Relaxed structures from a DFT study of V on Cu's site at the 1/2⟨110⟩ 60° dislocation in Cu (Fm-3m)

They can include metastable forms and reference structures, such as a clean host or a free molecule. Learned potentials proposed many of the starting structures, and made any amorphous part.

The defect in the dipole's cell (Cu629V, net moment 2.1 μB), relaxed in PBEsol with the first 420 atoms held:
630
Lattice="38.3183 0 -0.6299 1.134 24.7042 0.6525 0 0 7.559" pbc="T T T"
Cu 18.339 0.992 -0.262
Cu 37.302 9.267 -0.253
Cu 19.851 2.97 -0.183
Cu 25.798 4.902 -0.086
Cu 21.376 4.965 -0.121
Cu 16.905 5.121 -0.135
Cu 22.924 6.986 -0.073
Cu 27.272 6.958 -0.053
Cu 31.613 7.018 -0.056
Cu 18.603 7.118 -0.092
Cu 35.933 7.139 -0.117
Cu 33.022 9.123 -0.106
Cu 36.321 1.027 0.007
Cu 37.722 3.107 0.033
Cu 30.205 4.933 -0.049
Cu 34.618 5.036 -0.019
Cu 24.434 9.028 -0.037
Cu 28.729 9.04 -0.048
Cu 20.152 9.137 -0.045
Cu 21.645 11.161 -0.004
Cu 1.882 7.311 0.271
Cu 2.519 1.179 0.718
Cu 0.779 5.183 0.729
Cu 39.147 21.733 0.676
Cu 3.948 3.23 0.837
Cu 7.054 1.239 0.867
Cu 38.01 13.446 0.908
Cu 16.083 1.089 0.986
Cu 11.574 1.232 0.953
Cu 8.514 3.272 1.002
Cu 5.376 5.264 1.049
Cu 36.582 11.314 0.997
Cu 17.604 3.058 1.067
Cu 13.071 3.241 1.051
Cu 19.151 5.034 1.129
Cu 14.624 5.216 1.125
Cu 9.965 5.306 1.124
Cu 38.073 7.225 1.056
Cu 35.164 9.186 1.094
Cu 23.59 4.921 1.154
Cu 28.002 4.907 1.194
Cu 32.408 4.977 1.225
Cu 20.756 7.04 1.176
Cu 25.098 6.959 1.198
Cu 29.444 6.98 1.209
Cu 33.777 7.071 1.185
Cu 16.478 7.215 1.163
Cu 8.213 7.37 1.197
Cu 12.332 7.409 1.169
Cu 26.582 9.021 1.222
Cu 22.288 9.067 1.22
Cu 30.876 9.075 1.191
Cu 18.027 9.23 1.212
Cu 13.807 9.441 1.219
Cu 9.595 9.493 1.25
Cu 35.471 3.026 1.258
Cu 36.843 5.107 1.274
Cu 5.38 9.435 1.33
Cu 19.519 11.247 1.256
Cu 6.79 11.538 1.327
Cu 15.279 11.455 1.26
Cu 11.032 11.574 1.276
Cu 16.753 13.47 1.3
Cu 8.23 13.638 1.325
Cu 12.496 13.624 1.302
Cu 18.243 15.485 1.344
Cu 9.696 15.72 1.333
Cu 13.987 15.659 1.337
Cu 6.839 17.767 1.347
Cu 3.883 19.775 1.335
Cu 2.234 23.81 1.326
Cu 4.005 7.338 1.35
Cu 2.533 11.462 1.442
Cu 3.964 13.57 1.393
Cu 1.111 15.571 1.445
Cu 5.401 15.675 1.358
Cu 2.503 17.683 1.365
Cu 15.524 17.684 1.382
Cu 11.186 17.778 1.36
Cu 17.148 19.687 1.429
Cu 8.288 19.837 1.367
Cu 12.703 19.811 1.406
Cu 5.296 21.849 1.355
Cu 9.753 21.882 1.421
Cu 6.732 23.905 1.412
Cu 1.119 9.351 1.524
Cu 18.7 21.659 1.49
Cu 14.21 21.822 1.469
Cu 15.713 23.815 1.548
Cu 11.227 23.913 1.505
Cu 0.26 1.11 1.93
Cu 38.3 23.733 1.927
Cu 1.669 3.186 1.986
Cu 38.663 17.619 2.031
Cu 4.785 1.219 2.052
Cu 9.318 1.248 2.18
Cu 13.827 1.177 2.232
Cu 6.231 3.251 2.2
Cu 3.078 5.236 2.17
Cu 38.716 11.397 2.162
Cu 18.339 0.992 2.257
Cu 19.851 2.97 2.336
Cu 15.343 3.156 2.32
Cu 10.794 3.279 2.294
Cu 37.302 9.267 2.267
Cu 25.798 4.902 2.434
Cu 21.376 4.965 2.399
Cu 16.905 5.121 2.384
Cu 7.662 5.286 2.365
Cu 12.299 5.29 2.387
Cu 22.924 6.986 2.447
Cu 18.603 7.118 2.427
Cu 35.933 7.139 2.403
Cu 14.389 7.326 2.424
Cu 10.282 7.41 2.438
Cu 33.022 9.123 2.414
Cu 36.321 1.027 2.526
Cu 30.205 4.933 2.47
Cu 34.618 5.036 2.501
Cu 27.272 6.958 2.466
Cu 31.613 7.018 2.463
Cu 6.117 7.343 2.503
Cu 24.434 9.028 2.483
Cu 28.729 9.04 2.472
Cu 20.152 9.137 2.475
Cu 15.915 9.339 2.473
Cu 7.49 9.461 2.54
Cu 11.7 9.499 2.49
Cu 21.645 11.161 2.515
Cu 17.398 11.351 2.517
Cu 13.156 11.537 2.525
Cu 37.722 3.107 2.552
Cu 4.665 11.505 2.634
Cu 8.911 11.566 2.556
Cu 18.872 13.364 2.558
Cu 6.098 13.609 2.611
Cu 10.362 13.648 2.569
Cu 14.627 13.561 2.56
Cu 16.121 15.583 2.602
Cu 7.548 15.706 2.6
Cu 11.843 15.705 2.593
Cu 4.669 17.732 2.61
Cu 13.359 17.744 2.632
Cu 9.011 17.784 2.611
Cu 1.675 19.72 2.579
Cu 6.086 19.815 2.609
Cu 10.493 19.836 2.647
Cu 3.066 21.799 2.589
Cu 7.524 21.876 2.647
Cu 4.482 23.87 2.623
Cu 3.256 9.406 2.669
Cu 1.828 13.517 2.715
Cu 3.254 15.63 2.651
Cu 17.672 17.601 2.65
Cu 14.919 19.76 2.68
Cu 16.449 21.751 2.742
Cu 11.98 21.866 2.709
Cu 8.982 23.918 2.724
Cu 1.882 7.311 2.79
Cu 17.964 23.725 2.821
Cu 13.468 23.881 2.791
Cu 2.519 1.179 3.238
Cu 0.779 5.183 3.249
Cu 39.147 21.733 3.195
Cu 7.054 1.239 3.387
Cu 3.948 3.23 3.357
Cu 38.01 13.446 3.427
Cu 16.083 1.089 3.505
Cu 11.574 1.232 3.472
Cu 8.514 3.272 3.521
Cu 36.582 11.314 3.517
Cu 17.604 3.058 3.587
Cu 13.071 3.241 3.571
Cu 19.151 5.034 3.649
Cu 14.624 5.216 3.644
Cu 5.376 5.264 3.569
Cu 9.965 5.306 3.644
Cu 38.073 7.225 3.576
Cu 35.164 9.186 3.614
Cu 23.59 4.921 3.674
Cu 28.002 4.907 3.713
Cu 32.408 4.977 3.744
Cu 20.756 7.04 3.696
Cu 25.098 6.959 3.718
Cu 29.444 6.98 3.729
Cu 33.777 7.071 3.705
Cu 16.478 7.215 3.683
Cu 8.213 7.37 3.717
Cu 12.332 7.409 3.689
Cu 26.582 9.021 3.741
Cu 22.288 9.067 3.739
Cu 30.876 9.075 3.711
Cu 18.027 9.23 3.732
Cu 13.807 9.441 3.739
Cu 35.471 3.026 3.777
Cu 36.843 5.107 3.793
Cu 5.38 9.435 3.849
Cu 9.595 9.493 3.769
Cu 19.519 11.247 3.776
Cu 6.79 11.538 3.847
Cu 15.279 11.455 3.779
Cu 11.032 11.574 3.796
Cu 16.753 13.47 3.819
Cu 8.23 13.638 3.844
Cu 12.496 13.624 3.822
Cu 2.234 23.81 3.846
Cu 4.005 7.338 3.87
Cu 3.964 13.57 3.913
Cu 18.243 15.485 3.864
Cu 5.401 15.675 3.878
Cu 9.696 15.72 3.853
Cu 13.987 15.659 3.857
Cu 2.503 17.683 3.885
Cu 15.524 17.684 3.902
Cu 6.839 17.767 3.866
Cu 11.186 17.778 3.88
Cu 17.148 19.687 3.948
Cu 3.883 19.775 3.854
Cu 8.288 19.837 3.887
Cu 12.703 19.811 3.925
Cu 5.296 21.849 3.875
Cu 9.753 21.882 3.941
Cu 6.732 23.905 3.932
Cu 1.119 9.351 4.043
Cu 2.533 11.462 3.961
Cu 1.111 15.571 3.965
Cu 18.7 21.659 4.01
Cu 14.21 21.822 3.989
Cu 11.227 23.913 4.024
Cu 15.713 23.815 4.068
Cu 0.26 1.11 4.449
Cu 38.3 23.733 4.447
Cu 1.669 3.186 4.505
Cu 38.663 17.619 4.55
Cu 4.785 1.219 4.571
Cu 9.318 1.248 4.7
Cu 6.231 3.251 4.719
Cu 3.078 5.236 4.69
Cu 38.716 11.397 4.681
Cu 18.339 0.992 4.777
Cu 13.827 1.177 4.751
Cu 15.343 3.156 4.84
Cu 10.794 3.279 4.814
Cu 37.302 9.267 4.786
Cu 19.851 2.97 4.856
Cu 21.376 4.965 4.919
Cu 16.905 5.121 4.904
Cu 7.662 5.286 4.885
Cu 12.299 5.29 4.907
Cu 18.603 7.118 4.947
Cu 35.933 7.139 4.922
Cu 14.389 7.326 4.943
Cu 33.022 9.123 4.934
Cu 36.321 1.027 5.046
Cu 25.798 4.902 4.953
Cu 30.205 4.933 4.99
Cu 34.618 5.036 5.02
Cu 22.924 6.986 4.966
Cu 27.272 6.958 4.986
Cu 31.613 7.018 4.983
Cu 6.117 7.343 5.022
Cu 10.282 7.41 4.958
Cu 24.434 9.028 5.003
Cu 28.729 9.04 4.992
Cu 20.152 9.137 4.994
Cu 15.915 9.339 4.992
Cu 11.7 9.499 5.01
Cu 21.645 11.161 5.035
Cu 17.398 11.351 5.037
Cu 13.156 11.537 5.045
Cu 37.722 3.107 5.072
Cu 7.49 9.461 5.06
Cu 8.911 11.566 5.076
Cu 18.872 13.364 5.078
Cu 6.098 13.609 5.131
Cu 10.362 13.648 5.089
Cu 14.627 13.561 5.08
Cu 16.121 15.583 5.122
Cu 7.548 15.706 5.12
Cu 11.843 15.705 5.113
Cu 4.669 17.732 5.129
Cu 9.011 17.784 5.13
Cu 1.675 19.72 5.099
Cu 6.086 19.815 5.129
Cu 3.066 21.799 5.109
Cu 4.482 23.87 5.142
Cu 3.256 9.406 5.188
Cu 4.665 11.505 5.153
Cu 1.828 13.517 5.234
Cu 3.254 15.63 5.17
Cu 17.672 17.601 5.17
Cu 13.359 17.744 5.151
Cu 10.493 19.836 5.167
Cu 14.919 19.76 5.199
Cu 7.524 21.876 5.167
Cu 11.98 21.866 5.229
Cu 8.982 23.918 5.244
Cu 1.882 7.311 5.31
Cu 16.449 21.751 5.262
Cu 17.964 23.725 5.341
Cu 13.468 23.881 5.311
Cu 39.147 21.733 5.715
Cu 2.519 1.179 5.758
Cu 0.779 5.183 5.768
Cu 7.054 1.239 5.907
Cu 3.948 3.23 5.877
Cu 38.01 13.446 5.947
Cu 16.083 1.089 6.025
Cu 11.574 1.232 5.992
Cu 8.514 3.272 6.041
Cu 36.582 11.314 6.036
Cu 17.604 3.058 6.107
Cu 13.071 3.241 6.09
Cu 5.376 5.264 6.088
Cu 38.073 7.225 6.096
Cu 35.164 9.186 6.133
Cu 23.59 4.921 6.194
Cu 28.002 4.907 6.233
Cu 19.151 5.034 6.168
Cu 14.624 5.216 6.164
Cu 9.965 5.306 6.164
Cu 20.756 7.04 6.215
Cu 25.098 6.959 6.237
Cu 29.444 6.98 6.249
Cu 33.777 7.071 6.224
Cu 16.478 7.215 6.202
Cu 8.213 7.37 6.236
Cu 12.332 7.409 6.209
Cu 30.876 9.075 6.231
Cu 35.471 3.026 6.297
Cu 32.408 4.977 6.264
Cu 36.843 5.107 6.313
Cu 26.582 9.021 6.261
Cu 22.288 9.067 6.259
Cu 18.027 9.23 6.251
Cu 13.807 9.441 6.258
Cu 9.595 9.493 6.289
Cu 19.519 11.247 6.296
Cu 15.279 11.455 6.299
Cu 11.032 11.574 6.316
Cu 16.753 13.47 6.339
Cu 12.496 13.624 6.342
Cu 4.005 7.338 6.389
Cu 5.38 9.435 6.369
Cu 6.79 11.538 6.367
Cu 3.964 13.57 6.433
Cu 8.23 13.638 6.364
Cu 18.243 15.485 6.384
Cu 5.401 15.675 6.397
Cu 9.696 15.72 6.373
Cu 13.987 15.659 6.377
Cu 2.503 17.683 6.404
Cu 15.524 17.684 6.422
Cu 6.839 17.767 6.386
Cu 11.186 17.778 6.4
Cu 3.883 19.775 6.374
Cu 8.288 19.837 6.406
Cu 12.703 19.811 6.445
Cu 5.296 21.849 6.395
Cu 2.234 23.81 6.365
Cu 2.533 11.462 6.481
Cu 1.111 15.571 6.484
Cu 17.148 19.687 6.468
Cu 18.7 21.659 6.53
Cu 14.21 21.822 6.509
Cu 9.753 21.882 6.461
Cu 6.732 23.905 6.452
Cu 11.227 23.913 6.544
Cu 1.119 9.351 6.563
Cu 15.713 23.815 6.588
Cu 0.26 1.11 6.969
Cu 1.669 3.186 7.025
Cu 38.3 23.733 6.966
Cu 4.785 1.219 7.091
Cu 38.663 17.619 7.07
Cu 9.318 1.248 7.22
Cu 6.231 3.251 7.239
Cu 3.078 5.236 7.209
Cu 38.716 11.397 7.201
Cu 13.827 1.177 7.271
Cu 10.794 3.279 7.334
Cu 15.343 3.156 7.359
Cu 7.662 5.286 7.405
Cu 12.299 5.29 7.426
Cu 6.117 7.343 7.542
Cu 14.389 7.326 7.463
Cu 10.282 7.41 7.478
Cu 15.915 9.339 7.512
Cu 11.7 9.499 7.53
Cu 7.49 9.461 7.58
Cu 17.398 11.351 7.556
Cu 13.156 11.537 7.565
Cu 8.911 11.566 7.595
Cu 18.872 13.364 7.599
Cu 10.362 13.648 7.61
Cu 14.627 13.561 7.599
Cu 16.121 15.583 7.641
Cu 7.548 15.706 7.64
Cu 11.843 15.705 7.633
Cu 4.669 17.732 7.649
Cu 1.675 19.72 7.619
Cu 6.086 19.815 7.648
Cu 3.066 21.799 7.628
Cu 3.256 9.406 7.708
Cu 4.665 11.505 7.673
Cu 6.098 13.609 7.651
Cu 3.254 15.63 7.69
Cu 17.672 17.601 7.689
Cu 13.359 17.744 7.671
Cu 9.011 17.784 7.651
Cu 10.493 19.836 7.686
Cu 14.919 19.76 7.72
Cu 7.524 21.876 7.688
Cu 11.98 21.866 7.75
Cu 4.482 23.87 7.662
Cu 1.828 13.517 7.754
Cu 16.449 21.751 7.781
Cu 8.982 23.918 7.763
Cu 13.468 23.881 7.83
Cu 17.964 23.725 7.86
Cu 22.83 0.851 -0.229
Cu 34.449 11.238 -0.178
Cu 27.319 0.827 -0.149
Cu 31.827 0.892 -0.052
Cu 24.316 2.869 -0.146
Cu 28.773 2.869 -0.08
Cu 30.177 11.136 -0.065
Cu 31.609 13.238 -0.093
Cu 33.235 2.96 -0.026
Cu 25.911 11.089 -0.016
Cu 23.114 13.191 0.029
Cu 27.36 13.17 -0.007
Cu 28.778 15.269 0.004
Cu 30.159 17.371 0.022
Cu 24.568 15.24 0.061
Cu 20.354 15.376 0.083
Cu 25.983 17.344 0.112
Cu 21.87 17.391 0.131
Cu 24.015 19.441 0.17
V 28.653 19.451 0.2
Cu 25.512 21.457 0.269
Cu 22.474 23.549 0.329
Cu 30.101 21.515 0.396
Cu 26.982 23.502 0.39
Cu 33.261 19.514 0.462
Cu 31.538 23.544 0.538
Cu 34.646 21.576 0.6
Cu 36.046 23.653 0.639
Cu 37.775 19.652 0.668
Cu 36.519 17.539 0.84
Cu 20.588 0.907 1.011
Cu 35.156 15.409 0.998
Cu 25.072 0.826 1.062
Cu 22.086 2.906 1.091
Cu 26.544 2.859 1.146
Cu 32.312 11.18 1.15
Cu 33.743 13.291 1.092
Cu 29.571 0.841 1.164
Cu 34.069 0.949 1.24
Cu 31.001 2.901 1.209
Cu 28.044 11.103 1.226
Cu 29.482 13.2 1.219
Cu 30.894 15.298 1.21
Cu 32.264 17.399 1.152
Cu 23.776 11.105 1.252
Cu 25.236 13.158 1.275
Cu 20.991 13.263 1.296
Cu 26.668 15.236 1.3
Cu 22.46 15.281 1.335
Cu 23.925 17.324 1.383
Cu 28.047 17.337 1.359
Cu 19.791 17.499 1.395
Cu 26.334 19.437 1.447
Cu 21.685 19.504 1.43
Cu 30.956 19.484 1.548
Cu 23.233 21.487 1.507
Cu 27.789 21.485 1.573
Cu 24.727 23.502 1.61
Cu 20.219 23.63 1.574
Cu 29.254 23.51 1.718
Cu 32.373 21.521 1.768
Cu 35.535 19.577 1.868
Cu 36.902 21.655 1.908
Cu 33.788 23.58 1.859
Cu 37.291 15.495 2.153
Cu 34.386 17.45 2.229
Cu 22.83 0.851 2.29
Cu 34.448 11.238 2.342
Cu 35.877 13.363 2.259
Cu 27.319 0.823 2.37
Cu 24.315 2.874 2.371
Cu 28.773 2.868 2.44
Cu 31.61 13.24 2.429
Cu 33.019 15.345 2.376
Cu 31.816 0.881 2.468
Cu 33.231 2.954 2.494
Cu 25.911 11.089 2.504
Cu 30.178 11.134 2.455
Cu 23.115 13.191 2.548
Cu 27.36 13.171 2.514
Cu 28.781 15.264 2.528
Cu 30.145 17.403 2.545
Cu 24.567 15.237 2.581
Cu 20.354 15.377 2.602
Cu 25.975 17.329 2.633
Cu 21.872 17.392 2.653
Cu 24 19.442 2.692
Cu 28.633 19.454 2.731
Cu 19.396 19.597 2.691
Cu 25.502 21.463 2.791
Cu 20.961 21.563 2.757
Cu 22.473 23.549 2.848
Cu 30.071 21.483 2.911
Cu 26.978 23.503 2.914
Cu 33.253 19.515 2.982
Cu 34.642 21.574 3.12
Cu 31.517 23.521 3.057
Cu 37.78 19.652 3.186
Cu 36.044 23.652 3.158
Cu 36.517 17.539 3.358
Cu 20.587 0.908 3.531
Cu 35.156 15.409 3.517
Cu 25.066 0.839 3.579
Cu 22.087 2.906 3.611
Cu 33.743 13.293 3.611
Cu 29.569 0.838 3.683
Cu 26.545 2.857 3.666
Cu 31 2.901 3.729
Cu 28.044 11.104 3.745
Cu 32.313 11.177 3.669
Cu 29.485 13.197 3.739
Cu 30.891 15.314 3.727
Cu 32.261 17.401 3.674
Cu 34.067 0.947 3.759
Cu 23.777 11.106 3.772
Cu 25.239 13.162 3.795
Cu 20.992 13.264 3.815
Cu 26.673 15.247 3.818
Cu 22.461 15.282 3.855
Cu 23.928 17.326 3.904
Cu 28.048 17.362 3.867
Cu 19.789 17.499 3.913
Cu 26.329 19.434 3.952
Cu 21.674 19.504 3.951
Cu 23.228 21.488 4.028
Cu 30.941 19.478 4.067
Cu 27.778 21.474 4.089
Cu 24.723 23.506 4.13
Cu 20.218 23.63 4.093
Cu 29.249 23.497 4.238
Cu 32.36 21.511 4.289
Cu 35.544 19.576 4.385
Cu 36.902 21.655 4.427
Cu 33.783 23.575 4.379
Cu 37.291 15.495 4.673
Cu 34.39 17.446 4.748
Cu 22.83 0.85 4.811
Cu 35.877 13.363 4.779
Cu 27.319 0.823 4.889
Cu 24.315 2.872 4.895
Cu 34.448 11.239 4.861
Cu 31.611 13.239 4.943
Cu 33.021 15.342 4.894
Cu 31.816 0.881 4.986
Cu 28.772 2.868 4.959
Cu 33.232 2.956 5.012
Cu 25.91 11.089 5.024
Cu 30.178 11.134 4.976
Cu 27.36 13.172 5.033
Cu 28.78 15.271 5.04
Cu 23.115 13.19 5.069
Cu 24.568 15.237 5.102
Cu 20.354 15.376 5.122
Cu 30.148 17.398 5.071
Cu 25.977 17.331 5.153
Cu 21.872 17.392 5.169
Cu 24.002 19.442 5.207
Cu 28.63 19.449 5.226
Cu 19.396 19.597 5.213
Cu 25.499 21.466 5.305
Cu 20.96 21.563 5.278
Cu 30.066 21.473 5.441
Cu 22.472 23.549 5.369
Cu 26.973 23.512 5.42
Cu 33.266 19.512 5.494
Cu 34.643 21.574 5.637
Cu 31.516 23.52 5.575
Cu 37.777 19.652 5.707
Cu 36.045 23.652 5.678
Cu 36.519 17.539 5.879
Cu 35.156 15.408 6.038
Cu 25.071 0.827 6.101
Cu 20.588 0.907 6.051
Cu 22.087 2.906 6.131
Cu 33.743 13.292 6.132
Cu 29.569 0.84 6.202
Cu 26.544 2.859 6.185
Cu 31 2.901 6.248
Cu 32.312 11.181 6.188
Cu 30.895 15.296 6.242
Cu 32.27 17.393 6.19
Cu 34.069 0.949 6.278
Cu 23.777 11.105 6.292
Cu 28.044 11.103 6.265
Cu 25.237 13.16 6.315
Cu 29.482 13.202 6.257
Cu 20.991 13.262 6.335
Cu 26.669 15.24 6.337
Cu 22.46 15.28 6.374
Cu 23.925 17.324 6.425
Cu 28.051 17.35 6.38
Cu 19.791 17.499 6.432
Cu 26.337 19.442 6.461
Cu 21.685 19.504 6.471
Cu 23.232 21.487 6.549
Cu 30.973 19.475 6.589
Cu 27.778 21.497 6.599
Cu 20.219 23.63 6.613
Cu 24.726 23.502 6.652
Cu 32.377 21.518 6.807
Cu 29.25 23.508 6.757
Cu 35.537 19.577 6.906
Cu 36.902 21.655 6.947
Cu 33.789 23.579 6.897
Cu 37.291 15.495 7.193
Cu 35.877 13.363 7.299
Cu 34.391 17.448 7.268
Cu 33.018 15.342 7.416
Cu 19.398 19.596 7.731
Cu 20.96 21.563 7.797
